Relaxed surfaces of LuIr4B4 (I41/acd)

Miller indices refer to the conventional cell with roughly a = 7.5 Å, c = 15.1 Å. A slab's termination, or an adsorbate's site, needn't be the most stable one. Unless it was free, the lattice is the bulk crystal's, which may come from another functional.

A (100) slab with C added as an adsorbate (32 B, 1 C, 32 Ir and 8 Lu atoms), relaxed in RPBE with the first 38 atoms held:
73
Lattice="7.6235 0 0 0 14.9924 0 0 0 22.8635" pbc="T T F"
Lu 2.142 1.767 6.729
Lu 1.67 9.263 6.729
Ir 6.912 1.066 7.447
B 7.035 3.153 7.378
B 0.669 4.344 7.405
Ir 0.801 6.523 7.442
Ir 4.524 8.562 7.447
B 4.4 10.649 7.378
B 3.143 11.84 7.405
Ir 3.011 14.019 7.442
B 4.589 0.749 7.536
B 6.846 8.245 7.536
Ir 4.884 2.822 7.616
B 2.906 6.885 7.552
Ir 6.551 10.318 7.616
B 0.905 14.381 7.552
Ir 2.738 4.691 7.73
Ir 1.074 12.187 7.73
B 6.748 6.916 8.758
B 4.687 14.413 8.758
Ir 6.629 4.732 8.943
Ir 4.806 12.228 8.943
B 0.756 0.709 8.96
B 4.507 4.413 9
B 3.056 8.205 8.96
B 6.928 11.909 9
Ir 1.037 2.862 9.188
B 3.19 3.091 9.24
Ir 2.775 10.359 9.188
B 0.622 10.587 9.24
Ir 4.527 6.543 9.253
Ir 6.908 14.039 9.253
Ir 3.054 0.91 9.409
Ir 0.758 8.406 9.409
Lu 5.728 1.825 10.115
Lu 5.707 9.321 10.115
Lu 1.916 5.672 10.249
Lu 1.896 13.168 10.249
Ir 4.59 14.088 10.95
Ir 6.87 6.59 10.963
Ir 0.721 0.934 11.145
B 7.006 4.407 11.118
Ir 3.101 8.415 11.09
B 4.456 11.896 11.108
Ir 4.853 4.638 11.182
Ir 6.587 12.089 11.203
B 3.161 10.538 11.334
Ir 2.799 2.796 11.406
B 0.675 3.074 11.366
B 4.584 6.782 11.401
Ir 1.05 10.26 11.439
B 6.85 14.266 11.42
B 2.965 0.631 11.562
B 0.858 8.096 11.61
Ir 6.546 2.808 12.634
Ir 4.852 10.238 12.621
Ir 1.071 4.701 12.736
Ir 2.858 12.237 12.683
B 6.673 0.601 12.782
B 0.818 6.774 12.841
B 4.764 8.072 12.813
B 2.963 14.33 12.812
Ir 4.566 1.024 12.906
Ir 3.129 6.432 12.93
Ir 6.855 8.515 12.928
Ir 0.666 13.859 12.928
B 4.486 3.185 12.958
B 3.209 4.348 12.984
B 0.864 11.694 13.01
B 6.882 10.76 13.141
Lu 5.995 5.758 13.642
C 7.264 12.158 13.811
Lu 5.315 13.342 13.751

A (100) slab with C added as an adsorbate (32 B, 1 C, 32 Ir and 8 Lu atoms), relaxed in RPBE with the first 38 atoms held:
73
Lattice="7.6235 0 0 0 14.9924 0 0 0 22.8635" pbc="T T F"
Lu 2.142 1.767 6.729
Lu 1.67 9.263 6.729
Ir 6.912 1.066 7.447
B 7.035 3.153 7.378
B 0.669 4.344 7.405
Ir 0.801 6.523 7.442
Ir 4.524 8.562 7.447
B 4.4 10.649 7.378
B 3.143 11.84 7.405
Ir 3.011 14.019 7.442
B 4.589 0.749 7.536
B 6.846 8.245 7.536
Ir 4.884 2.822 7.616
B 2.906 6.885 7.552
Ir 6.551 10.318 7.616
B 0.905 14.381 7.552
Ir 2.738 4.691 7.73
Ir 1.074 12.187 7.73
B 6.748 6.916 8.758
B 4.687 14.413 8.758
Ir 6.629 4.732 8.943
Ir 4.806 12.228 8.943
B 0.756 0.709 8.96
B 4.507 4.413 9
B 3.056 8.205 8.96
B 6.928 11.909 9
Ir 1.037 2.862 9.188
B 3.19 3.091 9.24
Ir 2.775 10.359 9.188
B 0.622 10.587 9.24
Ir 4.527 6.543 9.253
Ir 6.908 14.039 9.253
Ir 3.054 0.91 9.409
Ir 0.758 8.406 9.409
Lu 5.728 1.825 10.115
Lu 5.707 9.321 10.115
Lu 1.916 5.672 10.249
Lu 1.896 13.168 10.249
Ir 6.855 6.585 10.956
B 4.381 11.879 11.034
Ir 4.559 14.055 10.972
Ir 0.698 0.965 11.103
B 6.994 4.405 11.124
Ir 3.118 8.476 11.108
Ir 4.838 4.629 11.168
Ir 6.529 12.1 11.193
Ir 2.822 2.747 11.429
B 0.704 3.09 11.365
B 4.56 6.791 11.395
Ir 0.976 10.273 11.408
B 3.106 10.627 11.387
B 6.857 14.273 11.395
B 2.91 0.549 11.624
B 0.878 8.089 11.612
Ir 6.542 2.81 12.63
Ir 1.079 4.676 12.744
B 6.74 0.61 12.773
B 0.758 6.749 12.783
B 3.057 14.154 12.75
Ir 4.632 0.953 12.908
Ir 3.103 6.442 12.909
B 4.678 8.074 12.894
Ir 6.771 8.48 12.897
Ir 4.779 10.295 12.888
B 6.923 10.636 12.925
Ir 0.8 13.927 12.869
B 4.472 3.139 12.973
B 3.232 4.344 13
B 0.476 11.872 13.022
Ir 2.698 12.059 12.999
Lu 5.944 5.697 13.629
Lu 5.598 13.255 13.727
C 4.027 11.429 14.241

A (100) slab (32 B, 32 Ir and 8 Lu atoms), relaxed in RPBE with the first 38 atoms held:
72
Lattice="7.6235 0 0 0 14.9924 0 0 0 22.8635" pbc="T T F"
Lu 2.142 1.767 6.729
Lu 1.67 9.263 6.729
Ir 6.912 1.066 7.447
B 7.035 3.153 7.378
B 0.669 4.344 7.405
Ir 0.801 6.523 7.442
Ir 4.524 8.562 7.447
B 4.4 10.649 7.378
B 3.143 11.84 7.405
Ir 3.011 14.019 7.442
B 4.589 0.749 7.536
B 6.846 8.245 7.536
Ir 4.884 2.822 7.616
B 2.906 6.885 7.552
Ir 6.551 10.318 7.616
B 0.905 14.381 7.552
Ir 2.738 4.691 7.73
Ir 1.074 12.187 7.73
B 6.748 6.916 8.758
B 4.687 14.413 8.758
Ir 6.629 4.732 8.943
Ir 4.806 12.228 8.943
B 0.756 0.709 8.96
B 4.507 4.413 9
B 3.056 8.205 8.96
B 6.928 11.909 9
Ir 1.037 2.862 9.188
B 3.19 3.091 9.24
Ir 2.775 10.359 9.188
B 0.622 10.587 9.24
Ir 4.527 6.543 9.253
Ir 6.908 14.039 9.253
Ir 3.054 0.91 9.409
Ir 0.758 8.406 9.409
Lu 5.728 1.825 10.115
Lu 5.707 9.321 10.115
Lu 1.916 5.672 10.249
Lu 1.896 13.168 10.249
Ir 6.86 6.588 10.952
Ir 4.573 14.083 10.953
Ir 0.713 0.954 11.109
B 7.002 4.406 11.124
Ir 3.101 8.451 11.108
B 4.434 11.901 11.127
Ir 4.85 4.631 11.174
Ir 6.586 12.127 11.175
Ir 2.818 2.763 11.423
B 0.698 3.085 11.365
B 4.568 6.786 11.402
Ir 0.995 10.258 11.422
B 3.115 10.581 11.365
B 6.869 14.282 11.401
B 2.943 0.58 11.604
B 0.868 8.074 11.603
Ir 6.552 2.804 12.635
Ir 4.886 10.3 12.635
Ir 2.736 12.171 12.747
B 6.72 0.609 12.819
Ir 1.08 4.671 12.75
B 0.777 6.742 12.821
B 4.714 8.105 12.822
B 3.034 14.242 12.826
Ir 4.615 0.972 12.921
Ir 3.106 6.431 12.918
Ir 6.82 8.465 12.921
Ir 0.705 13.924 12.917
B 4.484 3.151 12.964
B 3.229 4.342 12.99
B 6.955 10.643 12.962
B 0.587 11.836 12.988
Lu 5.953 5.717 13.634
Lu 5.481 13.22 13.634
